Relaxed structures from a DFT study of these cases:
- TiCl4 adsorbed on a full inhibitor layer of acetic acid (bound by AcOH + OH* → C2H3O2* + H2O; 4.1 per nm²) on amorphous TiO2 with 4.1 OH per nm²
- the reaction [C2H3O2]* + TiCl4 → Cl* + [C2H3O2]TiCl3* at a full inhibitor layer of acetic acid (bound by AcOH + OH* → C2H3O2* + H2O; 4.1 per nm²) on amorphous TiO2 with 4.1 OH per nm²
- TiCl4 adsorbed on a full inhibitor layer of acetic acid (bound by AcOH + OH* → C2H3O2* + H2O; 4.1 per nm²), less one molecule per cell, on amorphous TiO2 with 4.1 OH per nm²
- the reaction O-H* + TiCl4 → O-TiCl3* + HCl at a full inhibitor layer of acetic acid (bound by AcOH + OH* → C2H3O2* + H2O; 4.1 per nm²), less one molecule per cell, on amorphous TiO2 with 4.1 OH per nm²
- the reaction [C2H3O2]* + TiCl4 → Cl* + [C2H3O2]TiCl3* at a full inhibitor layer of acetic acid (bound by AcOH + OH* → C2H3O2* + H2O; 4.1 per nm²), less one molecule per cell, on amorphous TiO2 with 4.1 OH per nm²

They can include metastable forms and reference structures, such as a clean host or a free molecule. Learned potentials proposed many of the starting structures, and made any amorphous part.

A slab (C12Cl4H18O81Ti37), relaxed in r2SCAN+rVV10 with the first 47 atoms held:
152
Lattice="13 0 0 -6.5 11.2583 0 0 0 30" pbc="T T F"
O 7.145 3.862 6
O -3.152 5.491 6.403
O 4.19 3.112 6.476
O 3.922 0.177 6.751
Ti 8.773 4.061 6.781
O -2.293 8.465 6.923
O 9.6 2.466 7.042
Ti 5.65 3.967 7.07
Ti -2.344 6.75 7.475
Ti 3.905 1.723 7.724
O 5.365 5.664 7.66
Ti -2.189 10.043 7.885
O -0.652 6.258 7.987
Ti 9.406 1.253 8.396
O 8.118 4.448 8.43
O 4.618 8.38 8.356
O 4.009 11.092 8.418
O 5.609 2.754 8.466
O 7.615 0.843 8.588
O 2.293 1.978 8.579
O -0.467 9.516 8.633
O -3.709 9.711 8.83
Ti 5.281 6.845 9.042
O 4.681 0.531 9.054
O -3.212 6.684 9.059
O 7.301 7.459 9.077
O 1.489 4.777 9.332
O 6.505 10.214 9.357
Ti 4.756 9.804 9.48
Ti 6.247 1.338 9.596
Ti 8.244 5.801 9.605
Ti 0.101 5.889 9.558
Ti -5.105 9.102 9.731
O 9.809 2.031 9.945
O 3.756 6.204 9.909
Ti 1.299 1.832 10.098
Ti 0.307 9.35 10.187
O 2.165 9.78 10.227
O -0.526 1.768 10.281
O 6.402 5.481 10.282
O 0.693 7.411 10.531
Ti 2.87 4.807 10.566
O -1.097 5.112 10.661
O 4.293 3.589 10.766
O 5.373 8.192 10.752
O -0.17 11.157 10.923
O 1.778 0.325 10.963
O 8.951 4.971 11.124
Ti 10.961 1.421 11.193
O 6.763 2.586 11.184
O 4.353 10.737 11.239
O 1.829 3.092 11.309
O -1.356 8.935 11.306
Ti 5.789 4.272 11.45
O -4.357 8.705 11.391
Ti -2.417 4.833 11.857
Ti 2.645 10.217 11.928
O 1.958 5.512 12.095
O 8.824 0.792 12.214
O 10.85 2.939 12.25
O 4.692 5.749 12.294
Ti 1.57 7.331 12.276
O 3.157 8.159 12.317
Ti -2.831 8.528 12.294
O 0.933 9.326 12.338
Ti 5.163 7.68 12.42
O -2.459 6.697 12.504
Ti 2.319 0.194 12.73
Ti -0.676 10.36 12.691
Ti 7.473 1.852 12.791
O -2.582 10.528 12.795
O 6.86 7.231 12.959
Ti 1.811 3.509 13.164
O 6.097 4.04 13.41
O 6.305 0.697 13.48
O 5.532 9.294 13.506
O 11.434 0.94 13.595
O 2.273 1.782 13.582
O 0.156 3.733 13.673
O -5.187 10.379 13.679
O -2.301 4.678 13.789
O -3.716 8.156 14.047
Ti 7.447 8.57 14.023
O 3.026 10.053 13.987
Ti -1.443 2.842 14.118
Ti 4.62 5.154 14.065
O 1.267 7.37 14.123
O -0.879 9.053 14.125
O 8.174 2.717 14.296
O 3.11 4.285 14.281
Ti -3.012 6.312 14.343
O 4.256 7.061 14.372
Ti 4.786 10.657 14.539
O 8.361 5.612 14.817
Ti 2.904 8.405 14.854
Ti 7.192 4.279 15.136
Ti -0.256 7.854 15.295
O -0.032 2.059 15.519
O -1.672 6.776 15.468
O 10.534 2.861 15.595
O 5.699 5.444 15.632
H 4.037 1.026 15.72
O 5.811 2.747 15.736
O 6.812 8.038 15.686
O 6.213 11.107 15.785
O 4.303 8.98 15.918
H -1.353 10.893 15.858
C 0.323 0.965 15.989
O 1.435 9.185 16.023
O 10.091 0.294 16.136
C 6.055 1.559 16.061
Ti 8.902 2.267 16.114
Ti 5.275 7.326 16.123
C 4.904 0.624 16.237
O 7.238 1.106 16.27
O 2.944 6.934 16.462
H 2.123 0.038 16.613
O 0.775 6.473 16.585
O 8.085 3.717 16.68
H 2.093 1.823 16.809
C 1.966 6.194 16.838
C 1.518 0.903 16.879
H 2.965 4.338 17.011
O -0.448 8.892 17.039
C 0.741 9.293 17.104
H 4.678 0.52 17.303
C 10.219 0.507 17.391
Cl -3.621 8.715 17.43
C 2.304 4.962 17.617
H 1.195 0.753 17.913
O 9.53 1.456 17.878
H 1.403 4.415 17.878
H 4.936 10.057 17.869
O 5.492 7.131 18.011
H 1.34 10.922 18.27
C 4.627 11.008 18.288
H 7.734 5.392 18.362
C 1.318 9.832 18.35
H 12.016 0.361 18.459
H 2.856 5.244 18.515
H 2.34 9.472 18.463
C 6.556 7.08 18.752
C 7.045 5.732 19.144
O 7.124 8.128 19.096
H 6.223 5.02 19.181
H 0.697 9.552 19.197
H 4.152 10.891 19.261
Ti -4.109 9.122 19.565
Cl -2.278 10.392 19.853
H 7.593 5.771 20.081
Cl -5.481 10.688 20.385
Cl -3.539 7.539 20.991

A slab (C12Cl4H18O81Ti37), relaxed in r2SCAN+rVV10 with the first 47 atoms held:
152
Lattice="13 0 0 -6.5 11.2583 0 0 0 30" pbc="T T F"
O 7.145 3.862 6
O -3.152 5.491 6.403
O 4.19 3.112 6.476
O 3.922 0.177 6.751
Ti 8.773 4.061 6.781
O -2.293 8.465 6.923
O 9.6 2.466 7.042
Ti 5.65 3.967 7.07
Ti -2.344 6.75 7.475
Ti 3.905 1.723 7.724
O 5.365 5.664 7.66
Ti -2.189 10.043 7.885
O -0.652 6.258 7.987
Ti 9.406 1.253 8.396
O 8.118 4.448 8.43
O 4.618 8.38 8.356
O 4.009 11.092 8.418
O 5.609 2.754 8.466
O 7.615 0.843 8.588
O 2.293 1.978 8.579
O -0.467 9.516 8.633
O -3.709 9.711 8.83
Ti 5.281 6.845 9.042
O 4.681 0.531 9.054
O -3.212 6.684 9.059
O 7.301 7.459 9.077
O 1.489 4.777 9.332
O 6.505 10.214 9.357
Ti 4.756 9.804 9.48
Ti 6.247 1.338 9.596
Ti 8.244 5.801 9.605
Ti 0.101 5.889 9.558
Ti -5.105 9.102 9.731
O 9.809 2.031 9.945
O 3.756 6.204 9.909
Ti 1.299 1.832 10.098
Ti 0.307 9.35 10.187
O 2.165 9.78 10.227
O -0.526 1.768 10.281
O 6.402 5.481 10.282
O 0.693 7.411 10.531
Ti 2.87 4.807 10.566
O -1.097 5.112 10.661
O 4.293 3.589 10.766
O 5.373 8.192 10.752
O -0.17 11.157 10.923
O 1.778 0.325 10.963
O 8.955 4.964 11.121
Ti 10.96 1.408 11.188
O 6.767 2.589 11.176
O 4.361 10.728 11.241
O 1.824 3.09 11.311
O -1.356 8.937 11.311
O -4.372 8.707 11.393
Ti 5.786 4.276 11.451
Ti -2.413 4.82 11.854
Ti 2.653 10.17 11.926
O 1.955 5.505 12.101
O 8.836 0.756 12.223
O 3.155 8.138 12.217
O 10.863 2.924 12.257
O 4.684 5.766 12.295
Ti 1.571 7.331 12.287
Ti -2.843 8.529 12.284
O 0.931 9.318 12.334
Ti 5.15 7.695 12.422
O -2.464 6.697 12.487
Ti 2.322 0.193 12.73
Ti -0.677 10.352 12.7
Ti 7.482 1.822 12.76
O -2.586 10.519 12.796
O 6.847 7.242 12.976
Ti 1.83 3.507 13.167
O 6.087 4.065 13.4
O 6.294 0.7 13.472
O 5.527 9.297 13.526
O 11.424 0.92 13.61
O 2.315 1.783 13.576
O 0.185 3.703 13.726
O -5.186 10.391 13.695
O -2.264 4.683 13.784
O -3.714 8.167 14.037
Ti 7.442 8.58 14.034
O 3.009 9.96 14.019
Ti -1.424 2.825 14.118
Ti 4.609 5.188 14.067
O 1.274 7.399 14.148
O 8.177 2.721 14.246
O -0.853 9.087 14.157
O 3.115 4.293 14.283
Ti -3.005 6.315 14.316
O 4.25 7.091 14.396
Ti 4.748 10.644 14.547
O 8.363 5.623 14.758
Ti 2.87 8.384 15.008
Ti 7.2 4.292 15.08
Ti -0.266 7.857 15.323
O -1.709 6.813 15.473
O 0.008 1.988 15.567
O 10.555 2.848 15.583
O 5.721 5.458 15.618
H 4.003 1.112 15.726
O 5.801 2.791 15.717
O 6.854 8.061 15.722
H -1.413 10.951 15.826
O 6.159 11.043 15.804
C 0.305 0.877 16.032
C 6.037 1.598 16.03
O 4.298 8.938 16.018
O 10.043 0.286 16.122
Ti 8.897 2.273 16.063
Ti 5.319 7.318 16.142
C 4.871 0.683 16.22
O 7.213 1.128 16.217
O 1.429 9.165 16.168
O 2.887 6.806 16.443
H -4.341 11.247 16.476
O 8.102 3.73 16.619
O 0.699 6.476 16.584
H 1.522 4.023 16.837
C 1.879 6.097 16.775
C 1.483 0.711 16.938
O -0.533 8.921 17.042
H 1.995 1.654 17.106
C 0.64 9.357 17.172
H 4.667 0.581 17.29
C 10.165 0.525 17.377
H 3.159 4.49 17.392
C 2.104 4.758 17.397
O 9.475 1.485 17.838
H 1.16 0.268 17.881
H 5.7 4.354 17.949
H 4.901 10.105 17.888
O 5.403 7.003 18.018
H 1.037 11.132 18.191
C 4.559 11.048 18.297
H 1.727 4.777 18.421
H 7.228 5.028 18.449
C 1.087 10.059 18.387
H 11.92 0.429 18.506
H 2.115 9.792 18.617
C 6.197 4.872 18.77
C 5.554 6.191 19.009
H 0.443 9.806 19.226
H 4.052 10.919 19.253
H 6.179 4.275 19.677
Cl 2.486 7.303 19.823
O 5.191 6.496 20.156
Cl 6.124 9.166 20.616
Ti 4.22 8.069 21.074
Cl 3.103 9.955 21.551
Cl 4.285 7.13 23.037

A slab (C12Cl4H18O81Ti37), relaxed in r2SCAN+rVV10 with the first 47 atoms held:
152
Lattice="13 0 0 -6.5 11.2583 0 0 0 30" pbc="T T F"
O 7.145 3.862 6
O -3.152 5.491 6.403
O 4.19 3.112 6.476
O 3.922 0.177 6.751
Ti 8.773 4.061 6.781
O -2.293 8.465 6.923
O 9.6 2.466 7.042
Ti 5.65 3.967 7.07
Ti -2.344 6.75 7.475
Ti 3.905 1.723 7.724
O 5.365 5.664 7.66
Ti -2.189 10.043 7.885
O -0.652 6.258 7.987
Ti 9.406 1.253 8.396
O 8.118 4.448 8.43
O 4.618 8.38 8.356
O 4.009 11.092 8.418
O 5.609 2.754 8.466
O 7.615 0.843 8.588
O 2.293 1.978 8.579
O -0.467 9.516 8.633
O -3.709 9.711 8.83
Ti 5.281 6.845 9.042
O 4.681 0.531 9.054
O -3.212 6.684 9.059
O 7.301 7.459 9.077
O 1.489 4.777 9.332
O 6.505 10.214 9.357
Ti 4.756 9.804 9.48
Ti 6.247 1.338 9.596
Ti 8.244 5.801 9.605
Ti 0.101 5.889 9.558
Ti -5.105 9.102 9.731
O 9.809 2.031 9.945
O 3.756 6.204 9.909
Ti 1.299 1.832 10.098
Ti 0.307 9.35 10.187
O 2.165 9.78 10.227
O -0.526 1.768 10.281
O 6.402 5.481 10.282
O 0.693 7.411 10.531
Ti 2.87 4.807 10.566
O -1.097 5.112 10.661
O 4.293 3.589 10.766
O 5.373 8.192 10.752
O -0.17 11.157 10.923
O 1.778 0.325 10.963
O 8.952 4.969 11.123
Ti 10.96 1.416 11.191
O 6.765 2.587 11.184
O 4.356 10.734 11.24
O 1.828 3.092 11.309
O -1.356 8.934 11.308
O -4.361 8.702 11.392
Ti 5.788 4.273 11.451
Ti -2.417 4.828 11.855
Ti 2.649 10.2 11.926
O 1.956 5.511 12.096
O 8.828 0.779 12.219
O 10.848 2.932 12.252
O 4.686 5.755 12.293
Ti 1.572 7.332 12.279
O 3.156 8.153 12.266
Ti -2.835 8.526 12.29
O 0.932 9.323 12.338
Ti 5.155 7.684 12.419
O -2.46 6.694 12.501
Ti 2.319 0.194 12.731
Ti -0.678 10.358 12.693
Ti 7.478 1.841 12.783
O -2.584 10.523 12.797
O 6.854 7.23 12.961
Ti 1.808 3.51 13.163
O 6.088 4.05 13.409
O 6.302 0.695 13.477
O 5.532 9.294 13.511
O 11.428 0.933 13.602
O 2.275 1.782 13.58
O 0.153 3.729 13.672
O -5.188 10.379 13.679
O -2.301 4.675 13.787
O -3.715 8.154 14.043
Ti 7.447 8.569 14.02
O 3.026 10.023 13.997
Ti -1.447 2.838 14.118
Ti 4.608 5.165 14.064
O 1.278 7.383 14.137
O -0.869 9.062 14.138
O 8.167 2.717 14.287
O 3.104 4.287 14.285
Ti -3.012 6.31 14.337
O 4.239 7.072 14.38
Ti 4.784 10.652 14.545
O 8.359 5.61 14.805
Ti 2.894 8.409 14.913
Ti 7.185 4.281 15.122
Ti -0.254 7.854 15.301
O -0.039 2.059 15.522
O -1.666 6.773 15.46
O 10.527 2.858 15.592
O 5.696 5.448 15.625
H 4.022 1.036 15.728
O 5.804 2.751 15.726
O 6.82 8.035 15.687
H -1.368 10.901 15.84
O 6.209 11.107 15.793
O 4.315 8.979 15.946
C 0.314 0.967 15.999
O 10.083 0.29 16.135
C 6.045 1.563 16.053
Ti 8.891 2.27 16.108
Ti 5.287 7.323 16.126
O 1.44 9.195 16.073
C 4.895 0.629 16.232
O 7.228 1.108 16.262
O 2.943 6.932 16.493
O 0.772 6.479 16.603
H 2.106 0.044 16.657
O 8.074 3.72 16.673
H 2.075 1.831 16.831
C 1.498 0.914 16.904
H 2.793 4.264 16.917
C 1.96 6.192 16.858
O -0.466 8.89 17.045
C 0.715 9.306 17.134
H 4.681 0.512 17.299
C 10.203 0.506 17.39
Cl -3.611 8.762 17.385
C 2.292 4.945 17.611
H 1.161 0.777 17.936
O 9.513 1.456 17.872
H 4.928 10.062 17.876
H 1.393 4.477 18.002
O 5.499 7.085 18.009
H 1.313 10.956 18.273
C 4.607 11.01 18.294
H 2.999 5.17 18.411
H 7.517 5.198 18.449
C 1.253 9.871 18.386
H 11.988 0.37 18.479
H 2.26 9.487 18.552
C 6.551 7.033 18.767
O 7.167 8.07 19.051
H 0.592 9.634 19.214
C 6.96 5.69 19.256
H 4.12 10.887 19.261
H 6.082 5.077 19.455
Ti -4.1 9.108 19.528
Cl -2.314 10.439 19.839
H 7.604 5.767 20.127
Cl -5.521 10.609 20.389
Cl -3.46 7.512 20.909

A slab (C12H18O81Ti36), relaxed in r2SCAN+rVV10 with the first 47 atoms held:
147
Lattice="13 0 0 -6.5 11.2583 0 0 0 27.5" pbc="T T F"
O 7.145 3.862 6
O -3.152 5.491 6.403
O 4.19 3.112 6.476
O 3.922 0.177 6.751
Ti 8.773 4.061 6.781
O -2.293 8.465 6.923
O 9.6 2.466 7.042
Ti 5.65 3.967 7.069
Ti -2.344 6.75 7.476
Ti 3.905 1.723 7.724
O 5.365 5.664 7.66
Ti -2.189 10.043 7.885
O -0.652 6.258 7.987
Ti 9.406 1.253 8.396
O 8.118 4.448 8.43
O 4.618 8.38 8.356
O 4.009 11.092 8.418
O 5.609 2.754 8.466
O 7.615 0.843 8.588
O 2.293 1.978 8.579
O -0.467 9.516 8.633
O -3.709 9.711 8.83
Ti 5.281 6.845 9.042
O 4.681 0.531 9.054
O -3.212 6.684 9.059
O 7.301 7.459 9.077
O 1.489 4.777 9.332
O 6.505 10.214 9.357
Ti 4.756 9.804 9.48
Ti 6.247 1.338 9.596
Ti 8.244 5.801 9.605
Ti 0.101 5.889 9.558
Ti -5.105 9.102 9.731
O 9.809 2.031 9.945
O 3.756 6.204 9.909
Ti 1.299 1.832 10.098
Ti 0.307 9.35 10.187
O 2.165 9.78 10.227
O -0.526 1.768 10.281
O 6.402 5.481 10.282
O 0.693 7.411 10.531
Ti 2.87 4.807 10.566
O -1.097 5.112 10.661
O 4.293 3.589 10.766
O 5.373 8.192 10.752
O -0.17 11.157 10.923
O 1.778 0.325 10.963
O 8.953 4.973 11.126
Ti 10.961 1.426 11.196
O 6.764 2.583 11.182
O 4.349 10.742 11.241
O 1.826 3.091 11.313
O -1.358 8.939 11.301
Ti 5.792 4.27 11.448
O -4.358 8.71 11.393
Ti -2.414 4.837 11.86
Ti 2.64 10.233 11.93
O 1.96 5.511 12.094
O 8.821 0.809 12.209
O 10.858 2.945 12.255
O 4.699 5.741 12.289
Ti 1.564 7.327 12.271
Ti -2.83 8.534 12.295
O 0.929 9.331 12.336
Ti 5.17 7.674 12.422
O 3.154 8.163 12.363
O -2.455 6.703 12.502
Ti 2.32 0.197 12.729
Ti -0.675 10.369 12.68
Ti 7.472 1.867 12.798
O -2.581 10.538 12.789
O 6.86 7.228 12.972
Ti 1.826 3.506 13.169
O 6.118 4.037 13.407
O 6.309 0.703 13.481
O 5.534 9.296 13.498
O 11.44 0.949 13.598
O 2.296 1.782 13.585
O 0.176 3.721 13.703
O -5.181 10.389 13.693
O -2.277 4.688 13.793
O -3.713 8.165 14.048
Ti 7.447 8.578 14.03
O 3.016 10.077 13.972
Ti -1.429 2.841 14.123
Ti 4.639 5.151 14.064
O 1.237 7.354 14.103
O -0.898 9.05 14.108
O 8.188 2.72 14.306
O 3.126 4.283 14.279
Ti -3.004 6.319 14.341
O 4.272 7.05 14.354
Ti 4.77 10.651 14.528
O 8.377 5.622 14.824
Ti 2.922 8.385 14.797
Ti 7.207 4.29 15.15
Ti -0.265 7.862 15.28
O -0.005 2.027 15.547
O -1.7 6.806 15.496
O 10.555 2.868 15.606
O 5.72 5.452 15.627
H 4.054 1.047 15.679
O 5.824 2.76 15.738
O 6.849 8.08 15.708
O 6.191 11.078 15.789
O 4.287 8.988 15.874
H -1.349 10.906 15.857
C 0.325 0.919 15.997
O 1.41 9.172 15.969
O 10.083 0.301 16.137
C 6.067 1.571 16.061
Ti 8.918 2.278 16.116
Ti 5.297 7.341 16.131
C 4.906 0.643 16.219
O 7.242 1.113 16.282
O 2.921 6.931 16.398
H -4.359 11.226 16.516
O 0.753 6.484 16.579
O 8.099 3.724 16.687
C 1.95 6.2 16.799
C 1.531 0.797 16.875
H 2.1 1.721 16.88
H 3.056 4.405 17.039
O -0.455 8.928 17.028
C 0.75 9.29 17.066
H 4.655 0.562 17.281
C 10.216 0.505 17.392
C 2.3 4.973 17.583
H 1.414 4.368 17.755
H 1.218 0.542 17.89
O 9.54 1.46 17.886
H 8.043 6.689 17.852
H 4.876 10.015 17.868
O 5.41 7.212 17.96
C 1.382 9.788 18.304
H 1.415 10.879 18.253
C 4.609 10.979 18.284
H 12.021 0.301 18.439
H 2.402 9.41 18.369
H 2.741 5.275 18.535
H 7.189 5.5 18.809
C 7.531 6.536 18.806
C 6.363 7.471 18.887
H 0.796 9.49 19.169
H 4.14 10.875 19.261
H 8.219 6.717 19.628
O 6.232 8.367 19.678

A slab (C12H18O81Ti36), relaxed in r2SCAN+rVV10 with the first 47 atoms held:
147
Lattice="13 0 0 -6.5 11.2583 0 0 0 27.5" pbc="T T F"
O 7.145 3.862 6
O -3.152 5.491 6.403
O 4.19 3.112 6.476
O 3.922 0.177 6.751
Ti 8.773 4.061 6.781
O -2.293 8.465 6.923
O 9.6 2.466 7.042
Ti 5.65 3.967 7.069
Ti -2.344 6.75 7.476
Ti 3.905 1.723 7.724
O 5.365 5.664 7.66
Ti -2.189 10.043 7.885
O -0.652 6.258 7.987
Ti 9.406 1.253 8.396
O 8.118 4.448 8.43
O 4.618 8.38 8.356
O 4.009 11.092 8.418
O 5.609 2.754 8.466
O 7.615 0.843 8.588
O 2.293 1.978 8.579
O -0.467 9.516 8.633
O -3.709 9.711 8.83
Ti 5.281 6.845 9.042
O 4.681 0.531 9.054
O -3.212 6.684 9.059
O 7.301 7.459 9.077
O 1.489 4.777 9.332
O 6.505 10.214 9.357
Ti 4.756 9.804 9.48
Ti 6.247 1.338 9.596
Ti 8.244 5.801 9.605
Ti 0.101 5.889 9.558
Ti -5.105 9.102 9.731
O 9.809 2.031 9.945
O 3.756 6.204 9.909
Ti 1.299 1.832 10.098
Ti 0.307 9.35 10.187
O 2.165 9.78 10.227
O -0.526 1.768 10.281
O 6.402 5.481 10.282
O 0.693 7.411 10.531
Ti 2.87 4.807 10.566
O -1.097 5.112 10.661
O 4.293 3.589 10.766
O 5.373 8.192 10.752
O -0.17 11.157 10.923
O 1.778 0.325 10.963
O 8.952 4.972 11.125
Ti 10.961 1.423 11.195
O 6.764 2.584 11.184
O 4.35 10.741 11.241
O 1.827 3.09 11.312
O -1.357 8.938 11.299
O -4.36 8.713 11.396
Ti 5.79 4.271 11.45
Ti -2.415 4.835 11.858
Ti 2.641 10.226 11.931
O 1.96 5.51 12.094
O 8.822 0.802 12.212
O 10.853 2.942 12.255
O 4.696 5.742 12.294
Ti 1.566 7.327 12.272
Ti -2.83 8.534 12.293
O 0.931 9.33 12.336
Ti 5.172 7.674 12.422
O 3.157 8.161 12.362
O -2.458 6.701 12.5
Ti 2.322 0.201 12.729
Ti -0.676 10.368 12.681
Ti 7.473 1.861 12.796
O -2.582 10.538 12.786
O 6.862 7.231 12.967
Ti 1.824 3.51 13.168
O 6.108 4.033 13.412
O 6.307 0.702 13.482
O 5.535 9.301 13.496
O 11.438 0.946 13.599
O 2.3 1.788 13.584
O 0.172 3.72 13.696
O -5.183 10.4 13.696
O -2.279 4.686 13.793
O -3.711 8.168 14.044
Ti 7.451 8.586 14.021
O 3.017 10.068 13.979
Ti -1.434 2.843 14.12
Ti 4.635 5.149 14.067
O 1.238 7.357 14.102
O -0.896 9.054 14.107
O 8.184 2.714 14.307
O 3.118 4.29 14.283
Ti -3.011 6.319 14.337
O 4.291 7.057 14.364
Ti 4.77 10.651 14.528
O 8.367 5.613 14.803
Ti 2.918 8.384 14.814
Ti 7.206 4.284 15.15
Ti -0.271 7.861 15.281
O -0.006 2.036 15.541
O -1.71 6.81 15.49
O 10.553 2.861 15.605
O 5.715 5.446 15.634
H 4.055 1.025 15.67
O 5.819 2.753 15.747
O 6.859 8.093 15.698
O 6.185 11.089 15.801
O 4.286 8.977 15.886
H -1.339 10.894 15.853
C 0.32 0.93 16
O 1.415 9.157 15.991
O 10.074 0.291 16.134
C 6.064 1.563 16.063
Ti 8.915 2.272 16.116
Ti 5.315 7.337 16.113
C 4.907 0.628 16.215
O 7.241 1.107 16.284
O 2.908 6.881 16.376
O 0.73 6.481 16.561
O 8.099 3.72 16.685
H -4.43 11.175 16.656
H 2.149 1.705 16.781
C 1.924 6.167 16.764
C 1.519 0.827 16.89
O -0.464 8.917 17.025
C 0.744 9.268 17.085
H 4.653 0.543 17.275
H 1.44 4.177 17.324
H 3.199 4.515 17.253
C 10.2 0.486 17.39
C 2.22 4.909 17.523
H 4.835 9.98 17.847
H 1.187 0.749 17.929
O 9.537 1.448 17.886
O 5.365 7.193 17.95
C 1.364 9.737 18.338
H 1.512 10.817 18.264
C 4.573 10.937 18.283
H 11.983 0.256 18.463
H 2.329 9.244 18.471
H 2.211 5.148 18.589
H 5.275 4.811 18.977
C 4.64 6.848 19.016
H 0.708 9.521 19.177
H 4.075 10.816 19.244
O 3.681 7.485 19.385
C 5.169 5.621 19.701
H 6.171 5.83 20.081
H 4.515 5.328 20.518

A slab (C12Cl4H18O81Ti37), relaxed in r2SCAN+rVV10 with the first 47 atoms held:
152
Lattice="13 0 0 -6.5 11.2583 0 0 0 30" pbc="T T F"
O 7.145 3.862 6
O -3.152 5.491 6.403
O 4.19 3.112 6.476
O 3.922 0.177 6.751
Ti 8.773 4.061 6.781
O -2.293 8.465 6.923
O 9.6 2.466 7.042
Ti 5.65 3.967 7.07
Ti -2.344 6.75 7.475
Ti 3.905 1.723 7.724
O 5.365 5.664 7.66
Ti -2.189 10.043 7.885
O -0.652 6.258 7.987
Ti 9.406 1.253 8.396
O 8.118 4.448 8.43
O 4.618 8.38 8.356
O 4.009 11.092 8.418
O 5.609 2.754 8.466
O 7.615 0.843 8.588
O 2.293 1.978 8.579
O -0.467 9.516 8.633
O -3.709 9.711 8.83
Ti 5.281 6.845 9.042
O 4.681 0.531 9.054
O -3.212 6.684 9.059
O 7.301 7.459 9.077
O 1.489 4.777 9.332
O 6.505 10.214 9.357
Ti 4.756 9.804 9.48
Ti 6.247 1.338 9.596
Ti 8.244 5.801 9.605
Ti 0.101 5.889 9.558
Ti -5.105 9.102 9.731
O 9.809 2.031 9.945
O 3.756 6.204 9.909
Ti 1.299 1.832 10.098
Ti 0.307 9.35 10.187
O 2.165 9.78 10.227
O -0.526 1.768 10.281
O 6.402 5.481 10.282
O 0.693 7.411 10.531
Ti 2.87 4.807 10.566
O -1.097 5.112 10.661
O 4.293 3.589 10.766
O 5.373 8.192 10.752
O -0.17 11.157 10.923
O 1.778 0.325 10.963
O 6.753 2.593 11.144
O 8.984 5.014 11.132
Ti 10.973 1.404 11.202
O 4.369 10.715 11.224
O 1.842 3.092 11.308
O -1.336 8.922 11.295
O -4.344 8.725 11.414
Ti 5.768 4.271 11.461
Ti -2.405 4.859 11.876
Ti 2.645 10.242 11.913
O 8.898 0.813 12.146
O 1.952 5.519 12.087
O 10.821 2.981 12.217
O 4.656 5.73 12.295
Ti 1.579 7.34 12.284
Ti -2.79 8.547 12.284
Ti 5.186 7.6 12.388
O 0.952 9.351 12.356
O 3.176 8.206 12.451
O -2.377 6.689 12.562
Ti 2.306 0.189 12.743
Ti 7.515 1.86 12.713
Ti -0.648 10.406 12.724
O -2.575 10.547 12.775
O 6.888 7.185 12.918
Ti 1.805 3.51 13.162
O 11.626 0.975 13.337
O 5.949 3.987 13.419
O 5.614 9.268 13.38
O 6.401 0.673 13.542
O 2.281 1.782 13.575
O 0.116 3.675 13.6
O -5.203 10.408 13.753
O 8.204 3.027 13.868
O -2.307 4.623 13.911
Ti -1.514 2.85 14.035
O -3.652 8.193 14.039
Ti 7.508 8.544 13.959
O 3.148 10.223 13.97
Ti 4.614 5.126 14.101
O 1.233 7.351 14.081
O -0.877 9.086 14.131
O 3.058 4.304 14.315
Ti 4.928 10.673 14.274
Ti -2.966 6.347 14.367
O 4.343 7.076 14.353
O 8.361 5.741 14.726
Ti 3.021 8.458 14.773
Ti 7.365 4.258 15.013
Ti -0.223 7.881 15.282
O 10.295 2.253 15.409
O -1.665 6.836 15.527
O -0.151 2.206 15.555
O 5.758 5.443 15.603
O 6.89 8.122 15.637
O 12.399 0.032 15.836
O 4.356 9.05 15.818
O 6.178 2.714 15.852
O 1.482 9.197 15.903
H -1.095 11.165 16.017
C 0.063 1.105 16.086
Ti 5.369 7.319 16.069
C 6.508 1.656 16.42
O 2.984 6.951 16.358
O 8.373 3.89 16.543
O 0.815 6.504 16.54
O 7.724 1.323 16.706
H 2.022 1.541 16.745
C 2.013 6.212 16.744
C 5.433 0.685 16.784
H 4.47 1.189 16.793
Ti 9.34 2.457 16.847
C 1.149 1.003 17.112
O -0.316 8.909 17.06
C 0.897 9.242 17.056
H 1.61 4.188 17.21
H 3.344 4.628 17.322
H -5.107 11.223 17.326
C 2.322 4.959 17.502
H 5.638 0.206 17.74
O 10.149 0.847 17.945
O 5.433 7.207 17.911
H 5.237 10.098 17.88
H 0.814 1.502 18.026
Cl -1.969 3.709 18.134
H 2.188 10.521 18.089
C 1.635 9.603 18.273
H 2.364 8.808 18.476
H 2.189 5.164 18.567
H 5.561 4.773 18.737
C 10.93 0.537 18.865
C 5.096 10.468 18.893
C 4.78 6.747 18.978
H 0.958 9.702 19.118
O 3.82 7.319 19.447
H 4.432 9.766 19.41
C 5.383 5.493 19.538
H 6.029 10.514 19.45
Cl 8.214 3.068 19.604
O 11.167 1.326 19.866
H 6.362 5.733 19.958
H 4.747 5.073 20.311
Ti 10.303 2.938 20.393
Cl -1.583 4.658 21.189
Cl 9.724 2.068 22.346
